Relaxed structures from a DFT study of these cases:
- a single W adatom on monolayer WSe2
- a 2-atom W cluster on monolayer WSe2
- a 3-atom W cluster on monolayer WSe2
- a 4-atom W cluster on monolayer WSe2
- a 5-atom W cluster on monolayer WSe2
- a 6-atom W cluster on monolayer WSe2

They can include metastable forms and reference structures, such as a clean host or a free molecule. Learned potentials proposed many of the starting structures, and made any amorphous part.

A slab (Se32W21), relaxed in r2SCAN+rVV10:
53
Lattice="13.1976 0 0 6.5988 11.4295 0 0 0 21.8" pbc="T T F"
Se 1.646 0.929 1.966
Se 4.952 0.937 2.009
Se 8.245 0.942 1.996
Se 11.542 0.949 1.988
Se 3.288 3.804 1.982
Se 6.617 3.812 1.988
Se 9.901 3.818 1.997
Se 13.176 3.819 1.967
Se 4.96 6.681 1.989
Se 8.262 6.675 2.005
Se 11.548 6.674 2.024
Se 14.836 6.677 2.011
Se 6.607 9.522 1.997
Se 9.904 9.521 2.024
Se 13.199 9.525 2.023
Se 16.486 9.526 1.997
W 14.797 2.828 3.619
W 4.963 2.856 3.639
W 3.305 5.727 3.64
W 3.276 0.013 3.668
W 6.61 0.002 3.679
W 9.898 0 3.663
W 13.197 0.004 3.652
W 8.267 2.842 3.653
W 11.552 2.855 3.652
W 6.611 5.721 3.657
W 9.896 5.714 3.68
W 13.197 5.688 3.669
W 8.246 8.571 3.68
W 11.556 8.577 3.695
W 14.855 8.581 3.68
W 18.142 8.595 3.654
Se 3.265 3.79 5.244
Se 1.633 0.967 5.335
Se 8.262 0.954 5.341
Se 11.55 0.954 5.325
Se 6.61 3.807 5.319
Se 9.906 3.798 5.331
Se 13.202 3.788 5.335
Se 4.953 6.678 5.32
Se 11.557 6.655 5.347
Se 6.592 9.537 5.332
Se 9.892 9.539 5.346
Se 16.506 9.536 5.343
Se 4.937 0.975 5.367
Se 14.861 6.645 5.369
Se 8.246 6.666 5.35
Se 13.208 9.531 5.357
W 3.368 3.846 7.721
W 4.799 1.943 7.847
W 5.995 3.886 7.818
W 15.636 6.039 7.848
W 4.721 6.097 7.818

A slab (Se32W21), relaxed in r2SCAN+rVV10:
53
Lattice="13.1976 0 0 6.5988 11.4295 0 0 0 21.8" pbc="T T F"
Se 1.647 0.951 2.013
Se 4.942 0.955 2.016
Se 8.24 0.961 2.003
Se 11.556 0.955 2.006
Se 3.298 3.803 2.016
Se 6.595 3.808 1.999
Se 9.896 3.819 1.979
Se 13.204 3.809 1.999
Se 4.952 6.656 2.003
Se 8.255 6.66 1.979
Se 11.553 6.67 1.991
Se 14.848 6.655 1.982
Se 6.606 9.53 2.006
Se 9.901 9.531 1.999
Se 13.187 9.531 1.982
Se 16.491 9.521 1.998
W 11.533 2.883 3.649
W 8.263 8.546 3.649
W 14.818 8.555 3.642
W 0.007 0.004 3.683
W 9.893 0.011 3.655
W 4.954 2.86 3.68
W 8.26 2.877 3.654
W 14.842 2.851 3.679
W 6.622 5.714 3.654
W 9.901 5.716 3.654
W 13.201 5.718 3.659
W 16.483 5.719 3.665
W 4.955 8.562 3.655
W 11.552 8.574 3.659
W 9.89 11.428 3.679
W 13.194 11.415 3.665
Se 4.953 0.948 5.339
Se 11.528 0.974 5.336
Se 3.297 3.815 5.339
Se 6.612 3.817 5.334
Se 9.899 3.824 5.333
Se 13.186 3.818 5.33
Se 8.261 6.66 5.333
Se 11.549 6.668 5.323
Se 14.841 6.675 5.336
Se 6.608 9.497 5.336
Se 9.899 9.511 5.33
Se 13.201 9.515 5.336
Se 16.484 9.517 5.289
Se 1.651 0.953 5.356
Se 8.255 0.952 5.351
Se 4.952 6.672 5.351
W 8.74 0.489 7.836
W 4.793 7.325 7.836
W 16.697 9.64 7.783
W 10.929 0.467 7.856
W 5.868 9.231 7.856

A slab (Se32W21, net moment 2 μB), relaxed in r2SCAN+rVV10:
53
Lattice="13.1976 0 0 6.5988 11.4295 0 0 0 21.8" pbc="T T F"
Se 1.652 0.959 1.994
Se 4.946 0.951 1.987
Se 8.247 0.951 1.98
Se 11.557 0.958 1.987
Se 3.299 3.809 2
Se 6.613 3.817 2.011
Se 9.91 3.813 1.981
Se 13.204 3.809 1.995
Se 4.963 6.676 2.011
Se 8.235 6.659 2.03
Se 11.541 6.661 2.002
Se 14.844 6.666 1.987
Se 6.607 9.533 1.982
Se 9.889 9.521 2.002
Se 13.19 9.52 2
Se 16.496 9.524 1.98
W 9.902 0.002 3.643
W 0.002 0.001 3.659
W 3.297 0.003 3.66
W 6.599 0.006 3.656
W 8.287 2.846 3.652
W 4.947 2.857 3.653
W 11.549 2.859 3.66
W 14.844 2.855 3.665
W 3.299 5.713 3.652
W 6.581 5.704 3.667
W 9.905 5.683 3.669
W 13.199 5.711 3.66
W 8.225 8.594 3.669
W 11.539 8.567 3.666
W 14.853 8.569 3.656
W 18.156 8.612 3.652
Se 8.261 0.94 5.32
Se 1.648 0.953 5.331
Se 4.947 0.951 5.324
Se 11.548 0.952 5.319
Se 9.91 3.795 5.345
Se 13.197 3.808 5.331
Se 11.553 6.66 5.329
Se 14.846 6.666 5.324
Se 6.592 9.543 5.346
Se 9.895 9.533 5.33
Se 13.199 9.525 5.318
Se 16.493 9.542 5.321
Se 6.616 3.663 5.39
Se 3.329 3.827 5.365
Se 8.279 6.685 5.355
Se 4.83 6.754 5.39
W 6.529 5.674 6.946
W 4.147 4.299 7.826
W 6.283 3.429 8.156
W 4.463 6.583 8.16
W 6.233 5.501 9.327

A slab (Se32W21), relaxed in PBEsol:
53
Lattice="13.0828 0 0 6.5414 11.33 0 0 0 21.6103" pbc="T T F"
Se 1.641 0.924 1.931
Se 8.173 0.929 1.947
Se 11.447 0.944 1.946
Se 13.068 3.791 1.931
Se 16.338 9.446 1.947
Se 4.907 0.928 1.964
Se 3.263 3.773 1.954
Se 6.553 3.781 1.952
Se 9.818 3.782 1.951
Se 4.915 6.617 1.952
Se 8.18 6.611 1.964
Se 11.45 6.613 1.987
Se 14.705 6.618 1.964
Se 6.549 9.444 1.951
Se 9.816 9.443 1.987
Se 13.085 9.443 1.982
W 0.004 0.007 3.619
W 3.254 0.021 3.646
W 6.554 0.011 3.641
W 9.812 0 3.624
W 4.925 2.817 3.614
W 8.194 2.808 3.608
W 11.455 2.832 3.619
W 14.669 2.804 3.596
W 13.093 5.641 3.646
W 6.549 5.67 3.639
W 9.803 5.66 3.643
W 16.349 5.69 3.614
W 8.168 8.493 3.642
W 14.734 8.503 3.641
W 17.976 8.525 3.608
W 11.456 8.502 3.659
Se 3.242 3.76 5.21
Se 8.194 0.945 5.314
Se 11.449 0.945 5.296
Se 1.622 0.96 5.323
Se 6.552 3.761 5.307
Se 9.815 3.759 5.299
Se 13.09 3.757 5.323
Se 4.898 6.627 5.307
Se 8.176 6.609 5.327
Se 11.447 6.598 5.314
Se 9.802 9.447 5.314
Se 13.097 9.45 5.322
Se 6.527 9.453 5.299
Se 16.362 9.456 5.314
Se 4.895 0.978 5.367
Se 14.742 6.582 5.367
W 3.217 3.744 7.707
W 4.689 1.865 7.822
W 5.827 3.794 7.774
W 4.563 5.981 7.774
W 15.406 5.958 7.822

A slab (Se32W21), relaxed in rev-vdW-DF2:
53
Lattice="13.2181 0 0 6.609 11.4472 0 0 0 21.8338" pbc="T T F"
Se 1.656 0.934 1.96
Se 4.958 0.938 1.993
Se 8.258 0.939 1.975
Se 11.566 0.954 1.975
Se 3.297 3.812 1.986
Se 6.62 3.819 1.981
Se 9.919 3.822 1.98
Se 13.203 3.829 1.961
Se 4.965 6.686 1.982
Se 8.265 6.68 1.994
Se 11.569 6.681 2.017
Se 14.858 6.686 1.994
Se 6.617 9.541 1.98
Se 9.918 9.54 2.017
Se 13.22 9.54 2.01
Se 16.508 9.543 1.976
W 8.281 2.837 3.645
W 14.818 2.832 3.634
W 18.163 8.614 3.646
W 0.003 0.005 3.657
W 3.289 0.021 3.684
W 6.621 0.009 3.676
W 9.914 0 3.661
W 4.978 2.844 3.653
W 11.572 2.862 3.657
W 6.617 5.728 3.675
W 9.905 5.718 3.681
W 13.228 5.7 3.684
W 16.518 5.751 3.654
W 8.252 8.581 3.681
W 11.574 8.591 3.697
W 14.885 8.591 3.677
Se 11.567 0.954 5.342
Se 3.274 3.798 5.254
Se 9.916 3.798 5.347
Se 6.596 9.55 5.347
Se 1.637 0.966 5.366
Se 4.947 0.985 5.412
Se 8.278 0.953 5.358
Se 6.622 3.802 5.351
Se 13.221 3.796 5.366
Se 4.952 6.696 5.352
Se 8.26 6.677 5.373
Se 11.566 6.666 5.362
Se 14.892 6.653 5.414
Se 9.904 9.546 5.362
Se 13.232 9.547 5.37
Se 16.531 9.555 5.358
W 3.266 3.79 7.779
W 4.742 1.898 7.921
W 5.889 3.835 7.859
W 4.615 6.038 7.859
W 15.581 6.013 7.923

A slab (Se32W21, net moment 1.7 μB), relaxed in PBEsol:
53
Lattice="13.0828 0 0 6.5414 11.33 0 0 0 21.6103" pbc="T T F"
Se 4.906 0.943 1.944
Se 8.177 0.942 1.942
Se 3.266 3.774 1.947
Se 9.822 3.782 1.936
Se 14.717 6.609 1.944
Se 6.551 9.448 1.936
Se 16.352 9.442 1.942
Se 1.631 0.946 1.953
Se 11.453 0.947 1.953
Se 6.548 3.795 1.977
Se 13.082 3.772 1.952
Se 4.925 6.605 1.978
Se 8.17 6.605 1.984
Se 11.438 6.602 1.966
Se 9.801 9.438 1.966
Se 13.079 9.44 1.966
W 3.268 0.009 3.624
W 6.541 0.012 3.627
W 9.813 0 3.618
W 4.887 2.834 3.617
W 8.217 2.828 3.616
W 11.443 2.837 3.629
W 14.713 2.83 3.626
W 3.263 5.648 3.618
W 9.811 5.631 3.639
W 6.548 5.669 3.648
W 13.089 5.658 3.624
W 8.146 8.514 3.639
W 11.44 8.493 3.635
W 14.728 8.492 3.627
W 18.005 8.534 3.616
W 6.543 11.323 3.63
Se 1.632 0.946 5.303
Se 4.901 0.95 5.303
Se 8.187 0.942 5.299
Se 11.447 0.944 5.296
Se 6.55 3.642 5.346
Se 3.296 3.791 5.346
Se 9.815 3.762 5.329
Se 13.082 3.773 5.303
Se 11.458 6.598 5.3
Se 14.72 6.602 5.303
Se 4.794 6.684 5.347
Se 13.086 9.444 5.293
Se 6.53 9.451 5.329
Se 9.807 9.456 5.3
Se 16.358 9.452 5.299
Se 8.233 6.642 5.359
W 6.489 5.634 6.898
W 4.112 4.262 7.77
W 6.255 3.406 8.128
W 4.443 6.545 8.129
W 6.174 5.452 9.315

A slab (Se32W21), relaxed in rev-vdW-DF2:
53
Lattice="13.2181 0 0 6.609 11.4472 0 0 0 21.8338" pbc="T T F"
Se 4.955 0.947 1.972
Se 1.644 0.952 1.982
Se 8.26 0.954 1.978
Se 11.565 0.953 1.99
Se 3.288 3.807 1.964
Se 6.603 3.831 2.005
Se 9.918 3.821 1.974
Se 13.213 3.81 1.982
Se 4.967 6.664 2.005
Se 8.276 6.686 1.981
Se 11.56 6.673 2
Se 14.863 6.679 1.972
Se 6.616 9.541 1.974
Se 9.907 9.537 1.999
Se 13.216 9.539 2
Se 16.522 9.538 1.978
W 3.3 0.013 3.664
W 6.608 0.015 3.67
W 4.914 2.861 3.654
W 8.289 2.86 3.66
W 11.562 2.867 3.67
W 14.865 2.859 3.658
W 3.283 5.687 3.655
W 9.901 5.71 3.681
W 13.227 5.713 3.664
W 6.658 5.752 3.657
W 8.243 8.582 3.68
W 11.561 8.583 3.677
W 14.883 8.577 3.669
W 18.187 8.61 3.659
W 6.611 11.441 3.67
W 16.519 11.445 3.665
Se 11.564 0.953 5.345
Se 6.595 3.744 5.35
Se 4.888 6.701 5.35
Se 11.579 6.667 5.349
Se 13.223 9.542 5.345
Se 9.911 9.556 5.349
Se 1.648 0.958 5.352
Se 4.949 0.96 5.351
Se 8.266 0.957 5.353
Se 3.334 3.832 5.413
Se 9.915 3.805 5.371
Se 13.219 3.81 5.352
Se 8.336 6.721 5.415
Se 14.871 6.668 5.351
Se 6.601 9.546 5.371
Se 16.528 9.542 5.353
W 6.615 5.727 7.049
W 4.19 4.327 7.874
W 6.344 3.483 8.226
W 4.536 6.614 8.226
W 6.253 5.519 9.457

A slab (Se32W22), relaxed in r2SCAN+rVV10:
54
Lattice="13.1976 0 0 6.5988 11.4295 0 0 0 21.8" pbc="T T F"
Se 1.654 0.944 2.008
Se 11.551 0.94 2.012
Se 4.943 0.963 1.993
Se 8.254 0.954 2
Se 3.306 3.813 1.994
Se 6.597 3.808 1.999
Se 9.898 3.785 1.985
Se 13.207 3.789 1.993
Se 4.938 6.669 2.012
Se 8.215 6.677 1.971
Se 11.535 6.665 1.979
Se 14.849 6.671 2.019
Se 6.594 9.525 2.016
Se 9.894 9.527 2.005
Se 13.225 9.547 1.961
Se 16.509 9.531 2.004
W 6.59 0.012 3.649
W 9.846 5.704 3.617
W 13.184 5.69 3.645
W 11.588 8.603 3.624
W 3.314 0.008 3.669
W 1.676 2.854 3.662
W 4.948 2.862 3.668
W 8.245 2.858 3.661
W 11.552 2.851 3.664
W 3.305 5.694 3.676
W 6.595 5.714 3.665
W 8.24 8.556 3.668
W 14.849 8.606 3.663
W 18.142 8.57 3.683
W 6.605 11.428 3.684
W 16.494 11.427 3.678
Se 11.492 6.675 5.221
Se 1.664 0.951 5.342
Se 4.958 0.96 5.34
Se 8.237 0.955 5.334
Se 11.546 0.954 5.343
Se 6.601 3.811 5.335
Se 13.205 3.793 5.333
Se 4.95 6.658 5.343
Se 8.245 6.654 5.333
Se 6.606 9.519 5.347
Se 13.207 9.547 5.341
Se 3.305 3.805 5.351
Se 9.914 3.835 5.353
Se 14.821 6.669 5.353
Se 9.932 9.507 5.354
Se 16.493 9.528 5.352
W 11.434 6.69 7.722
W 10.689 4.375 7.844
W 12.934 4.394 7.846
W 13.865 6.672 7.769
W 10.688 9.021 7.838
W 12.928 8.981 7.84

A slab (Se32W22), relaxed in r2SCAN+rVV10:
54
Lattice="13.1976 0 0 6.5988 11.4295 0 0 0 21.8" pbc="T T F"
Se 1.654 0.915 1.975
Se 11.544 0.911 1.971
Se 4.956 0.953 1.996
Se 8.242 0.953 1.998
Se 3.332 3.827 1.972
Se 6.598 3.811 2
Se 9.864 3.829 1.968
Se 13.199 3.822 1.985
Se 4.95 6.672 2.022
Se 8.247 6.673 2.023
Se 11.536 6.684 2
Se 14.859 6.684 1.999
Se 6.6 9.525 2.029
Se 9.904 9.517 2.009
Se 13.198 9.541 1.97
Se 16.49 9.518 2.007
W 1.716 2.822 3.599
W 11.479 2.821 3.593
W 13.198 5.772 3.647
W 3.312 0.001 3.659
W 9.889 -0.001 3.66
W 13.197 0.025 3.68
W 4.954 2.855 3.665
W 8.244 2.859 3.663
W 6.598 5.703 3.679
W 9.907 5.699 3.675
W 16.487 5.701 3.674
W 8.258 8.575 3.686
W 11.593 8.595 3.658
W 14.805 8.596 3.658
W 18.136 8.575 3.683
W 13.197 11.418 3.668
Se 13.191 3.763 5.142
Se 4.955 0.95 5.331
Se 8.243 0.951 5.329
Se 6.599 3.797 5.343
Se 4.949 6.664 5.339
Se 8.248 6.662 5.339
Se 6.597 9.532 5.34
Se 9.927 9.53 5.332
Se 16.471 9.53 5.332
Se 1.666 0.943 5.368
Se 11.533 0.948 5.361
Se 3.303 3.807 5.353
Se 9.899 3.804 5.351
Se 11.528 6.684 5.407
Se 14.868 6.684 5.404
Se 13.198 9.531 5.365
W 13.199 5.422 6.95
W 11.958 3.028 7.215
W 14.48 3.016 7.166
W 12.048 4.77 9.103
W 14.45 4.767 9.062
W 13.257 2.648 9.284

A slab (Se32W22), relaxed in r2SCAN+rVV10:
54
Lattice="13.1976 0 0 6.5988 11.4295 0 0 0 21.8" pbc="T T F"
Se 1.656 0.946 1.985
Se 4.942 0.945 1.983
Se 8.241 0.929 1.988
Se 11.555 0.928 1.988
Se 3.299 3.808 2.008
Se 6.574 3.818 1.993
Se 9.898 3.799 1.988
Se 13.223 3.818 1.992
Se 4.946 6.665 2.026
Se 8.211 6.691 1.963
Se 11.585 6.69 1.964
Se 14.85 6.665 2.026
Se 6.596 9.531 2.001
Se 9.898 9.529 1.998
Se 13.2 9.531 2.001
Se 16.497 9.523 2.019
W 8.193 2.823 3.631
W 11.605 2.823 3.629
W 9.898 5.797 3.585
W 0.023 0.008 3.665
W 3.3 0.008 3.667
W 6.574 0.009 3.664
W 9.898 0.015 3.672
W 1.651 2.828 3.659
W 4.949 2.825 3.658
W 3.299 5.704 3.685
W 6.622 5.711 3.678
W 13.175 5.71 3.679
W 4.958 8.581 3.679
W 8.243 8.575 3.659
W 11.553 8.576 3.659
W 14.838 8.581 3.679
Se 9.9 3.852 5.143
Se 1.656 0.949 5.349
Se 4.944 0.949 5.35
Se 3.301 3.783 5.332
Se 4.955 6.669 5.338
Se 14.842 6.669 5.338
Se 6.613 9.533 5.339
Se 9.898 9.528 5.323
Se 13.182 9.535 5.338
Se 16.497 9.526 5.338
Se 8.24 0.927 5.378
Se 11.555 0.929 5.376
Se 6.573 3.812 5.398
Se 13.223 3.812 5.396
Se 8.259 6.672 5.35
Se 11.537 6.673 5.35
W 8.506 3.009 7.004
W 11.286 3.013 7.017
W 9.901 5.182 7.298
W 9.889 2.083 8.987
W 8.657 4.146 9.215
W 11.119 4.146 9.226

A slab (Se32W22, net moment 2 μB), relaxed in PBEsol:
54
Lattice="13.0828 0 0 6.5414 11.33 0 0 0 21.6103" pbc="T T F"
Se 4.9 0.958 1.947
Se 9.815 3.752 1.943
Se 8.145 6.622 1.932
Se 11.437 6.608 1.939
Se 13.11 9.459 1.927
Se 1.64 0.936 1.966
Se 8.183 0.947 1.958
Se 11.449 0.93 1.971
Se 3.278 3.782 1.952
Se 6.543 3.776 1.958
Se 13.09 3.756 1.951
Se 4.894 6.611 1.973
Se 14.717 6.614 1.979
Se 6.537 9.44 1.979
Se 9.808 9.446 1.957
Se 16.362 9.445 1.966
W 3.291 0.006 3.633
W 6.529 0.016 3.611
W 1.663 2.832 3.626
W 4.906 2.839 3.635
W 8.176 2.834 3.63
W 11.452 2.826 3.633
W 3.273 5.645 3.644
W 13.07 5.64 3.615
W 6.54 5.664 3.633
W 9.764 5.655 3.584
W 8.177 8.483 3.637
W 11.475 8.528 3.594
W 14.721 8.524 3.639
W 16.348 11.326 3.647
W 0.006 -0.001 3.651
W 17.982 8.495 3.652
Se 11.393 6.616 5.197
Se 1.653 0.944 5.313
Se 8.161 0.945 5.308
Se 11.445 0.944 5.319
Se 4.916 0.953 5.315
Se 3.276 3.771 5.327
Se 6.544 3.777 5.311
Se 9.833 3.804 5.332
Se 13.088 3.758 5.313
Se 4.907 6.598 5.318
Se 8.178 6.596 5.312
Se 14.683 6.612 5.339
Se 6.551 9.435 5.32
Se 9.848 9.427 5.338
Se 16.349 9.445 5.332
Se 13.084 9.463 5.315
W 11.292 6.644 7.702
W 13.716 6.631 7.737
W 10.561 4.327 7.793
W 12.798 4.361 7.8
W 12.783 8.928 7.801
W 10.553 8.97 7.8

A slab (Se32W22, net moment 1.9 μB), relaxed in rev-vdW-DF2:
54
Lattice="13.2181 0 0 6.609 11.4472 0 0 0 21.8338" pbc="T T F"
Se 1.658 0.945 1.996
Se 11.568 0.941 2.002
Se 4.951 0.967 1.977
Se 8.268 0.956 1.986
Se 3.312 3.821 1.98
Se 6.611 3.815 1.986
Se 9.916 3.791 1.972
Se 13.225 3.794 1.982
Se 4.946 6.679 2.001
Se 8.23 6.689 1.962
Se 11.554 6.677 1.972
Se 14.871 6.681 2.008
Se 6.606 9.538 2.009
Se 9.909 9.545 1.984
Se 16.532 9.543 1.994
Se 13.243 9.558 1.96
W 6.598 0.019 3.649
W 9.862 5.71 3.624
W 11.588 8.621 3.635
W 0.007 -0.001 3.689
W 3.324 0.005 3.671
W 1.682 2.86 3.663
W 4.957 2.868 3.671
W 8.26 2.862 3.666
W 11.568 2.856 3.673
W 3.308 5.703 3.68
W 6.606 5.722 3.67
W 13.21 5.698 3.653
W 8.263 8.572 3.675
W 14.876 8.611 3.676
W 18.166 8.582 3.689
W 16.517 11.443 3.684
Se 11.512 6.684 5.237
Se 1.67 0.954 5.361
Se 4.966 0.965 5.361
Se 8.247 0.955 5.356
Se 11.564 0.952 5.366
Se 3.312 3.81 5.373
Se 6.612 3.816 5.356
Se 9.931 3.84 5.379
Se 13.225 3.797 5.358
Se 4.957 6.667 5.365
Se 8.258 6.665 5.357
Se 14.837 6.68 5.384
Se 6.618 9.533 5.366
Se 9.946 9.526 5.385
Se 16.519 9.543 5.379
Se 13.222 9.561 5.359
W 11.423 6.711 7.767
W 13.854 6.699 7.82
W 10.685 4.384 7.894
W 12.932 4.41 7.893
W 10.676 9.045 7.9
W 12.915 9.013 7.893

A slab (Se32W22), relaxed in PBEsol:
54
Lattice="13.0828 0 0 6.5414 11.33 0 0 0 21.6103" pbc="T T F"
Se 1.641 0.906 1.933
Se 11.442 0.903 1.929
Se 3.304 3.793 1.933
Se 9.776 3.796 1.928
Se 13.084 9.456 1.932
Se 4.914 0.945 1.957
Se 8.17 0.945 1.959
Se 6.54 3.774 1.96
Se 13.084 3.788 1.96
Se 4.905 6.614 1.979
Se 8.177 6.614 1.981
Se 11.433 6.625 1.955
Se 14.731 6.626 1.954
Se 6.541 9.445 1.986
Se 9.819 9.437 1.964
Se 16.346 9.438 1.964
W 3.283 0.001 3.627
W 9.804 0 3.629
W 13.081 0.031 3.646
W 1.711 2.791 3.574
W 4.909 2.829 3.635
W 8.174 2.834 3.634
W 11.369 2.79 3.567
W 9.824 5.648 3.643
W 6.54 5.651 3.643
W 13.083 5.736 3.615
W 16.341 5.651 3.642
W 8.189 8.503 3.648
W 11.487 8.517 3.625
W 14.681 8.518 3.626
W 17.976 8.502 3.648
W 13.082 11.318 3.637
Se 13.076 3.735 5.098
Se 4.912 0.94 5.31
Se 8.171 0.942 5.306
Se 11.435 0.932 5.347
Se 3.28 3.779 5.341
Se 6.542 3.764 5.319
Se 9.81 3.776 5.34
Se 4.907 6.607 5.311
Se 8.173 6.607 5.309
Se 6.54 9.449 5.309
Se 9.839 9.447 5.307
Se 13.083 9.444 5.338
Se 16.328 9.447 5.309
Se 1.65 0.922 5.352
Se 11.42 6.632 5.384
Se 14.746 6.633 5.381
W 13.083 5.375 6.905
W 11.837 2.985 7.135
W 14.378 2.967 7.079
W 14.342 4.689 9.014
W 11.951 4.694 9.059
W 13.155 2.564 9.195

A slab (Se32W22), relaxed in rev-vdW-DF2:
54
Lattice="13.2181 0 0 6.609 11.4472 0 0 0 21.8338" pbc="T T F"
Se 1.658 0.916 1.961
Se 11.56 0.913 1.958
Se 4.963 0.954 1.986
Se 8.255 0.954 1.987
Se 3.338 3.833 1.96
Se 6.607 3.816 1.989
Se 9.878 3.835 1.956
Se 13.219 3.828 1.982
Se 4.957 6.682 2.011
Se 8.261 6.683 2.012
Se 11.553 6.694 1.986
Se 14.883 6.695 1.986
Se 6.61 9.54 2.018
Se 9.92 9.534 1.996
Se 16.515 9.534 1.995
Se 13.219 9.555 1.959
W 1.726 2.822 3.607
W 11.491 2.822 3.6
W 3.316 0.001 3.665
W 9.905 0 3.666
W 13.217 0.029 3.683
W 4.96 2.86 3.671
W 8.257 2.864 3.668
W 6.609 5.71 3.684
W 9.925 5.706 3.681
W 16.511 5.709 3.68
W 13.218 5.79 3.653
W 8.274 8.589 3.69
W 11.608 8.607 3.663
W 14.83 8.608 3.664
W 18.162 8.59 3.688
W 13.217 11.436 3.674
Se 13.213 3.769 5.151
Se 1.666 0.939 5.392
Se 11.553 0.945 5.387
Se 4.962 0.952 5.355
Se 8.256 0.953 5.352
Se 3.309 3.814 5.382
Se 6.61 3.802 5.366
Se 9.913 3.812 5.379
Se 4.957 6.675 5.36
Se 8.261 6.673 5.36
Se 11.541 6.697 5.429
Se 14.896 6.698 5.428
Se 6.608 9.548 5.359
Se 9.942 9.545 5.355
Se 13.218 9.545 5.387
Se 16.496 9.545 5.356
W 13.218 5.425 6.984
W 11.964 3.019 7.228
W 14.505 3.009 7.19
W 12.053 4.764 9.141
W 14.463 4.761 9.112
W 13.266 2.622 9.312
